Relaxed structures from a DFT study of interstitial O in a stack of amorphous HfO2 between TaN(001) electrodes with 4.8 more O per nm²

They can include metastable forms and reference structures, such as a clean host or a free molecule. Learned potentials proposed many of the starting structures, and made any amorphous part.

A periodic cell (Hf57N65O127Ta65), relaxed in HSE06:
314
Lattice="11.2093 0 0 0 11.2093 0 -0.2153 0.2225 28.7962" pbc="T T T"
Ta 10.787 0.138 0.025
Ta 3.63 1.133 0.036
Ta 7.192 6.223 0.038
N 5.852 1.351 0.081
Ta 7.898 1.922 0.089
Ta 1.088 2.772 0.121
Ta 5.542 3.612 0.078
N 5.105 5.739 0.136
Ta 1.985 9.751 0.089
N 4.156 10.176 0.12
N 8.384 10.784 0.121
N 3.307 3.246 0.156
Ta 9.718 4.276 0.189
N 6.883 8.33 0.2
N 11.058 9.214 0.192
N 0.605 4.886 0.278
N 9.322 6.599 0.301
N 2.338 7.607 0.272
N 2.898 5.403 1.533
N 6.209 10.418 2.04
Ta 1.666 0.529 2.084
N 3.765 1.263 2.136
Ta 7.649 3.944 2.103
N 0.248 7.04 2.094
N 4.6 7.98 2.111
N 9.008 8.744 2.129
Ta 10.283 2.404 2.15
N 10.617 0.125 2.324
Ta 5.949 1.35 2.331
N 8.146 1.748 2.25
Ta 3.223 3.452 2.294
N 5.452 3.566 2.308
N 7.088 6.136 2.256
Ta 6.844 8.381 2.343
N 2.053 9.5 2.266
Ta 4.058 10.246 2.269
Ta 8.346 10.759 2.26
N 1.203 2.763 2.365
Ta 0.895 4.998 2.371
Ta 4.883 5.743 2.373
Ta 9.251 6.629 2.418
Ta 2.456 7.301 2.37
Ta 11.155 9.175 2.396
N 9.846 4.515 2.463
N 1.654 0.652 4.284
Ta 3.785 0.911 4.254
N 10.077 2.148 4.331
Ta 4.552 7.774 4.326
Ta 6.341 10.608 4.345
Ta 7.891 1.783 4.396
N 7.549 4.002 4.352
Ta 7.317 6.28 4.433
Ta 0.303 7.142 4.352
Ta 8.806 8.628 4.411
Ta 1.862 9.726 4.423
N 8.575 10.858 4.404
N 3.183 3.078 4.486
Ta 5.282 3.714 4.511
Ta 2.905 5.32 4.518
N 4.135 9.98 4.507
Ta 10.745 0.119 4.564
N 5.761 1.559 4.573
Ta 1.02 2.694 4.582
N 0.695 4.938 4.578
N 9.497 6.495 4.593
N 2.419 7.576 4.553
N 6.605 8.41 4.586
N 10.916 9.187 4.647
Ta 9.78 4.331 4.663
N 5.128 5.801 4.653
N 3.572 0.974 6.474
N 6.286 10.618 6.54
Ta 1.433 0.667 6.564
N 7.956 1.772 6.595
Ta 10.131 2.4 6.602
N 5.617 3.684 6.645
Ta 7.798 3.972 6.581
N 7.187 6.184 6.627
N 4.481 7.922 6.613
N 8.872 8.781 6.647
N 2.071 9.751 6.623
Ta 8.39 10.778 6.586
Ta 3.43 3.124 6.671
Ta 0.618 4.74 6.704
N 2.82 5.343 6.742
Ta 9.27 6.79 6.709
N 0.271 6.968 6.689
Ta 2.351 7.616 6.712
N 10.499 0.167 6.847
Ta 5.68 1.526 6.78
Ta 6.618 8.396 6.822
Ta 4.22 10.129 6.783
N 1.156 2.746 6.866
Ta 5.048 5.748 6.929
Ta 11.154 9.174 6.893
N 9.79 4.592 6.977
N 1.569 0.577 8.712
N 10.122 2.338 8.71
N 8.417 10.847 8.689
Ta 3.812 0.929 8.773
Ta 8.037 2.108 8.77
N 3.148 3.092 8.789
N 7.629 4.117 8.774
N 0.712 4.971 8.824
N 9.299 6.758 8.815
N 2.455 7.413 8.787
Ta 6.316 10.341 8.793
N 5.956 1.461 8.948
Ta 5.316 3.697 8.878
Ta 7.094 6.153 8.867
Ta 4.679 7.964 8.896
Ta 1.845 9.639 8.891
Ta 2.857 5.19 8.992
Ta 0.32 7.24 8.968
N 4.06 9.992 8.956
N 6.888 8.291 9.053
N 10.839 9.17 9.1
Ta 10.456 11.152 9.085
N 4.908 5.814 9.195
Ta 9.865 4.489 9.322
Ta 0.908 2.505 9.427
Ta 8.774 8.765 9.727
O 11.118 0.984 10.593
O 4 0.783 10.848
O 7.927 2.178 10.751
O 5.109 3.565 10.834
O 11.006 3.567 10.793
O 7.072 5.868 10.846
O 6.175 10.51 10.766
O 2.691 5.029 10.89
O 2.186 9.616 10.897
O 9.357 10.293 10.911
O 9.627 5.386 11.028
O 0.655 7.133 10.951
O 4.638 7.918 10.986
O 1.892 2.287 11.092
Hf 5.977 1.304 11.321
O 8.481 8.06 11.445
Hf 5.179 5.957 11.531
Hf 4.218 9.967 11.604
Hf 0.59 5.264 11.953
Hf 3.383 3.16 12.246
Hf 0.768 1.009 12.437
Hf 8.47 6.205 12.515
Hf 1.303 8.575 12.488
Hf 8.712 2.565 12.608
O 0.217 10.313 12.641
O 7.424 1.077 12.845
Hf 9.32 9.618 12.835
O 5.13 2.366 12.94
O 7.791 4.294 13.01
O 4.247 4.934 13.033
O 6.392 6.675 13.009
O 5.197 11.031 12.995
O 10.439 8.011 13.107
O 1.778 4.113 13.195
O 3.18 9.152 13.227
O 10.471 1.925 13.321
O 1.577 6.613 13.328
O 2.494 1.424 13.38
O 10.402 5.471 13.409
O 7.721 8.917 14.107
Hf 5.933 1.154 14.326
O 9.374 10.838 14.435
Hf 2.938 5.274 14.59
O 8.384 2.546 14.709
O 4.222 6.966 14.671
O 8.243 6.254 14.776
Hf -0.109 6.871 14.783
Hf 6.308 7.525 14.823
O 1.208 8.702 14.751
Hf 7.359 4.324 15.082
O 0.613 0.444 15.184
O 3.202 3.27 15.188
Hf 3.249 8.553 15.347
Hf 2.451 1.272 15.407
Hf 9.894 1.4 15.487
O 4.378 0.691 15.575
O 5.911 3.054 15.674
O 10.069 8.427 15.728
O 5.153 9.217 15.67
O 7.001 11.323 15.698
O 1.659 6.395 15.872
Hf 8.328 9.731 15.946
O 6.196 5.853 16.115
O 11.058 2.834 16.155
Hf 0.368 9.831 16.188
O 10.462 5.735 16.37
O 2.478 10.306 16.515
O 7.33 8.03 16.612
O 3.672 5.198 16.814
O 8.295 4.252 16.885
O 9.876 10.821 16.866
Hf 4.276 3.278 16.983
Hf 5.455 10.775 17.015
Hf 8.63 6.44 17.05
O 2.638 2.017 17.286
O 3.537 7.734 17.283
O 8.871 1.743 17.512
Hf 10.526 4.084 17.589
O 5.434 1.665 17.825
Hf 2.122 6.348 17.909
Hf 5.234 6.484 17.869
O 0.855 8.774 17.901
O 7.207 10.196 17.865
O 9.352 8.015 18.142
O 0.75 0.506 18.232
Hf 7.261 2.76 18.219
O 1.241 4.407 18.292
O 5.706 4.292 18.408
O 9.591 5.526 18.729
O 7.239 6.443 18.727
Hf 2.266 10.29 18.721
O 4.386 10.695 18.746
Hf 9.988 0.482 18.775
Hf 1.659 2.321 19.036
O 10.808 2.561 19.148
O 5.572 8.218 19.107
Hf 7.623 8.621 19.103
O 3.613 3.098 19.246
O 3.733 5.994 19.201
Hf 10.76 8.373 19.622
O 9.305 9.953 19.601
O 8.324 3.542 19.696
O 0.914 6.742 19.654
Hf 4.688 1.323 19.813
O 6.776 1.419 19.775
O 2.637 0.812 20.012
O 0.695 10.006 20.093
O 2.931 9.033 20.168
Hf 8.314 5.472 20.331
Hf 4.572 4.536 20.364
O 9.178 1.142 20.515
O 8.782 7.505 20.652
Hf 4.832 9.081 20.832
Hf 9.973 2.916 21.031
O 7.061 9.415 21.056
O 6.328 5.027 21.209
O 10.272 5.004 21.188
Hf 7.486 0.313 21.337
O 1.068 3.213 21.253
Hf 1.178 5.464 21.255
O 4.948 2.771 21.435
O 5.286 11.241 21.358
O 3.147 5.076 21.703
Hf 1.682 9.546 21.847
O 4.861 7.431 21.865
O 10.946 8.509 21.856
O 1.963 7.331 22.211
O 8.364 4.06 22.266
Hf 8.711 8.62 22.413
O 3.592 9.86 22.455
O 8.943 10.618 22.522
O 0.773 11.263 22.589
O 7.142 1.643 22.747
O 10.405 2.027 22.734
Hf 6.371 3.544 22.789
Hf 1.138 2.227 23.208
O 0.535 5.421 23.151
Hf 3.808 6.471 23.189
O 9.493 6.922 23.175
Hf 4.508 0.224 23.329
Hf 9.689 4.951 23.533
Hf 0.397 7.523 23.674
O 2.783 1.143 23.798
Hf 10.386 11.069 23.841
O 4.835 4.737 23.906
O 6.322 10.775 24.023
O 7.483 8.303 24.07
O 1.524 9.163 24.184
O 10.055 9.053 24.327
O 5.154 2.001 24.397
O 2.179 3.605 24.392
O 4.665 7.923 24.582
O 7.261 3.345 24.665
O 10.71 3.631 24.72
O 2.256 6.7 24.686
O 9.065 1.038 24.837
O 8.262 5.594 24.847
O 0.517 1.141 24.996
Hf 7.098 1.321 25.046
O 3.892 10.398 25.078
O 10.738 6.36 25.169
Hf 6.148 9.255 25.328
Hf 4.009 3.45 25.386
Hf 8.931 7.475 25.382
Hf 1.021 4.91 25.572
Hf 2.978 8.466 25.562
Hf 2.305 0.355 25.705
Hf 10.114 2.305 26.29
Hf 7.489 4.443 26.354
O 2.884 4.747 26.571
O 7.926 8.99 26.555
O 6.362 11.171 26.564
O 3.373 1.682 26.684
O 7.903 2.249 26.828
O 5.44 3.854 26.829
O 1.977 9.87 26.838
O 0.674 3.251 26.93
O 9.448 4.332 26.934
O 7.188 6.447 26.93
O 10.349 0.369 26.98
O 1.058 6.461 27.13
O 3.556 7.249 27.125
O 10.052 7.963 27.11
O 5.142 9.084 27.115
Ta 2.651 5.826 28.249
Ta 8.729 8.932 28.366
Ta 6.03 10.573 28.37
N 1.377 0.914 28.592
Ta 0.008 7.277 28.606
N 9.881 2.391 28.733
N 7.394 4.31 28.66
Ta 4.424 8.116 28.735

A periodic cell (Hf57N65O126Ta65), relaxed in HSE06:
313
Lattice="11.2093 0 0 0 11.2093 0 -0.2153 0.2225 28.7962" pbc="T T T"
Ta 10.76 0.15 0.045
Ta 3.635 1.135 0.074
N 5.827 1.343 0.089
Ta 7.865 1.921 0.112
Ta 1.06 2.755 0.144
Ta 5.523 3.594 0.105
Ta 7.114 6.271 0.07
Ta 1.96 9.756 0.1
N 4.131 10.165 0.123
N 8.365 10.791 0.137
N 3.284 3.229 0.191
Ta 9.718 4.278 0.183
N 5.048 5.726 0.174
N 6.842 8.353 0.222
N 11.05 9.233 0.195
N 0.59 4.879 0.268
N 9.272 6.585 0.27
N 2.327 7.623 0.287
N 2.87 5.41 1.562
N 6.185 10.417 2.038
Ta 1.64 0.523 2.074
Ta 10.272 2.389 2.127
Ta 7.616 3.927 2.1
N 0.22 7.038 2.089
N 4.578 7.969 2.132
N 8.986 8.742 2.111
N 3.737 1.248 2.156
N 10.594 0.121 2.332
Ta 5.925 1.341 2.343
N 8.128 1.75 2.27
Ta 3.204 3.454 2.313
N 5.429 3.55 2.324
N 7.058 6.125 2.279
N 2.034 9.503 2.281
Ta 4.041 10.23 2.277
Ta 8.322 10.756 2.27
N 1.188 2.755 2.378
Ta 0.872 4.989 2.377
Ta 4.862 5.726 2.396
Ta 9.22 6.624 2.408
Ta 2.435 7.305 2.389
Ta 6.821 8.377 2.367
Ta 11.141 9.176 2.401
N 9.815 4.499 2.455
N 1.65 0.646 4.273
Ta 3.779 0.9 4.264
N 10.085 2.152 4.328
Ta 0.285 7.122 4.343
Ta 4.519 7.763 4.346
Ta 7.895 1.782 4.416
N 7.538 3.999 4.361
Ta 7.303 6.283 4.44
Ta 8.798 8.621 4.42
Ta 1.85 9.729 4.447
Ta 6.338 10.592 4.355
N 8.57 10.855 4.416
N 3.18 3.073 4.499
Ta 5.278 3.715 4.524
Ta 2.89 5.317 4.538
N 4.125 9.975 4.526
Ta 10.741 0.112 4.565
N 5.762 1.553 4.584
Ta 1.013 2.674 4.593
N 0.679 4.919 4.595
N 9.482 6.485 4.584
N 2.388 7.569 4.566
N 6.581 8.404 4.607
N 10.909 9.169 4.649
Ta 9.759 4.33 4.691
N 5.112 5.798 4.685
N 3.555 0.955 6.479
N 6.285 10.612 6.546
Ta 1.43 0.652 6.563
N 7.944 1.762 6.59
Ta 10.126 2.399 6.599
Ta 7.77 3.966 6.604
N 7.181 6.182 6.647
N 4.464 7.943 6.618
N 2.069 9.731 6.635
Ta 8.392 10.767 6.595
Ta 3.422 3.098 6.689
N 5.595 3.695 6.672
Ta 0.611 4.739 6.728
Ta 9.268 6.772 6.713
N 0.263 6.959 6.694
Ta 2.349 7.595 6.719
N 8.862 8.767 6.65
N 10.493 0.16 6.844
Ta 5.659 1.507 6.782
N 2.821 5.332 6.76
Ta 6.605 8.384 6.838
Ta 4.218 10.136 6.812
N 1.149 2.737 6.868
Ta 11.142 9.164 6.901
N 9.78 4.591 7.005
Ta 5.046 5.786 6.968
N 1.561 0.572 8.715
Ta 8.079 2.122 8.736
N 10.143 2.312 8.714
N 8.423 10.83 8.696
Ta 3.795 0.957 8.781
N 3.129 3.061 8.821
N 7.62 4.118 8.79
N 9.295 6.768 8.827
N 2.452 7.407 8.802
Ta 6.33 10.325 8.787
N 5.974 1.463 8.933
Ta 5.285 3.684 8.883
N 0.713 4.971 8.85
Ta 7.139 6.146 8.884
Ta 4.678 7.918 8.889
Ta 1.833 9.627 8.888
Ta 2.895 5.161 8.991
Ta 0.323 7.232 8.964
N 4.059 9.984 8.979
N 6.87 8.273 9.079
N 10.84 9.158 9.112
Ta 10.466 11.138 9.074
Ta 9.865 4.457 9.318
N 4.953 5.79 9.253
Ta 0.888 2.494 9.439
Ta 8.767 8.775 9.709
O 11.127 0.949 10.608
O 7.965 2.218 10.743
O 10.961 3.517 10.832
O 6.178 10.556 10.761
O 4.028 0.808 10.886
O 5.154 3.461 10.855
O 2.69 4.984 10.912
O 7.135 5.882 10.877
O 2.164 9.607 10.911
O 9.36 10.297 10.921
O 9.711 5.42 11.042
O 0.675 7.122 10.974
O 4.654 7.906 11.023
O 1.881 2.269 11.122
Hf 6.034 1.366 11.232
Hf 5.248 5.977 11.543
O 8.501 8.079 11.459
Hf 4.204 9.93 11.523
Hf 0.652 5.227 11.927
Hf 3.429 3.096 12.221
Hf 0.802 0.952 12.423
Hf 8.577 6.235 12.497
Hf 1.301 8.515 12.489
Hf 8.779 2.588 12.572
O 0.208 10.248 12.677
O 7.47 1.096 12.825
Hf 9.348 9.602 12.812
O 5.156 2.241 12.986
O 7.834 4.313 12.994
O 4.334 4.891 13.015
O 5.222 10.739 13.05
O 6.471 6.675 13.056
O 1.85 4.072 13.205
O 10.394 7.93 13.173
O 3.134 9.14 13.226
O 10.526 1.9 13.323
O 1.599 6.581 13.334
O 2.539 1.363 13.369
O 10.482 5.378 13.458
O 7.718 8.975 14.118
Hf 5.925 0.866 14.198
O 9.416 10.844 14.428
Hf 2.989 5.238 14.538
O 4.252 6.992 14.644
O 8.513 2.63 14.701
O 8.421 6.274 14.785
Hf 11.091 6.78 14.841
Hf 6.305 7.59 14.808
O 1.192 8.604 14.827
Hf 7.434 4.341 15.037
O 0.655 0.472 15.182
O 3.331 3.237 15.161
Hf 3.279 8.591 15.318
Hf 2.526 1.247 15.385
Hf 9.97 1.43 15.444
O 4.446 0.714 15.604
O 7.045 0.176 15.749
O 5.179 9.253 15.683
O 1.629 6.191 15.837
O 10.033 8.374 15.862
Hf 8.344 9.808 15.917
O 6.145 3.121 15.994
O 6.304 5.931 16.084
Hf 0.387 9.849 16.176
O 11.086 2.89 16.254
O 2.517 10.327 16.474
O 7.377 8.126 16.637
O 10.519 5.777 16.715
O 3.752 5.173 16.771
O 9.893 10.873 16.834
O 8.406 4.381 16.861
Hf 8.613 6.529 16.899
Hf 4.315 3.256 16.985
Hf 5.498 10.8 17.075
O 3.504 7.687 17.23
O 2.655 2.023 17.253
O 8.953 1.843 17.475
Hf 10.38 3.943 17.686
Hf 2.127 6.229 17.838
O 5.415 1.61 17.862
Hf 5.252 6.437 17.863
O 0.847 8.906 17.905
O 7.239 10.225 17.919
Hf 7.224 2.8 18.062
O 0.786 0.494 18.183
O 5.721 4.314 18.435
O 1.247 4.357 18.402
O 9.438 7.641 18.39
O 7.348 6.342 18.646
Hf 10.031 0.488 18.75
Hf 2.3 10.308 18.742
O 4.454 10.638 18.819
Hf 1.687 2.317 18.989
O 5.628 8.116 19.115
Hf 7.663 8.566 19.1
O 10.861 2.47 19.154
O 3.646 3.104 19.237
O 3.744 5.952 19.171
O 8.522 3.753 19.335
O 0.997 6.802 19.507
O 9.375 9.892 19.476
Hf 10.89 8.422 19.596
O 6.795 1.656 19.796
Hf 4.709 1.345 19.85
O 2.678 0.827 19.977
O 0.746 10.094 20.139
O 2.939 9.021 20.175
O 10.322 5.037 20.334
O 9.178 1.215 20.449
Hf 4.548 4.526 20.384
Hf 8.216 5.456 20.41
O 8.475 7.427 20.77
Hf 4.848 9.097 20.808
Hf 10.035 2.979 21.008
O 7.055 9.512 20.96
Hf 1.109 5.428 21.057
Hf 7.489 0.405 21.299
O 1.002 3.225 21.272
O 6.358 4.951 21.252
O 5.319 11.312 21.383
O 4.891 2.772 21.499
O 3.102 5.045 21.66
O 10.892 8.435 21.741
O 4.813 7.438 21.845
Hf 1.706 9.538 21.897
O 8.6 4.194 22.13
O 1.912 7.238 22.128
Hf 8.65 8.632 22.406
O 3.613 9.935 22.423
O 8.929 10.648 22.435
O 0.87 11.254 22.641
O 7.213 1.714 22.736
O 10.404 1.957 22.693
O 0.141 5.382 22.776
Hf 6.311 3.53 22.863
Hf 3.734 6.444 23.157
O 9.374 6.91 23.206
Hf 1.085 2.368 23.316
Hf 4.454 0.292 23.357
Hf 0.325 7.383 23.52
Hf 10.378 11.156 23.732
O 2.829 1.372 23.923
O 4.821 4.745 23.886
Hf 9.461 4.924 23.861
O 7.445 8.439 24.049
O 1.508 9.021 24.04
O 6.243 10.859 24.059
O 10.07 9.089 24.215
O 5.289 2.157 24.359
O 2.135 3.794 24.376
O 7.562 3.503 24.58
O 2.167 6.615 24.625
O 4.57 7.955 24.558
O 10.774 3.583 24.672
O 9.058 1.041 24.835
O 0.5 1.148 24.997
O 8.129 5.844 25.038
O 3.773 10.437 25.047
Hf 7.118 1.354 25.079
O 10.716 6.282 25.104
Hf 6.09 9.289 25.347
Hf 3.937 3.442 25.412
Hf 8.98 7.675 25.35
Hf 2.87 8.433 25.526
Hf 0.996 4.91 25.717
Hf 2.262 0.399 25.787
Hf 10.079 2.283 26.323
Hf 7.409 4.513 26.439
O 2.881 4.751 26.611
O 7.875 8.962 26.561
O 6.365 11.176 26.561
O 3.396 1.728 26.683
O 7.842 2.271 26.817
O 5.416 3.821 26.799
O 1.923 9.86 26.812
O 0.662 3.214 26.927
O 9.43 4.34 26.872
O 10.324 0.373 26.985
O 6.84 6.417 27.009
O 1.04 6.51 27.13
O 3.525 7.271 27.108
O 10.059 8.01 27.084
O 5.116 9.115 27.125
Ta 2.645 5.866 28.295
Ta 8.752 8.914 28.407
Ta 6.015 10.563 28.39
N 1.374 0.913 28.57
Ta -0.028 7.296 28.635
N 9.844 2.405 28.701
N 7.376 4.332 28.672
Ta 4.372 8.124 28.738
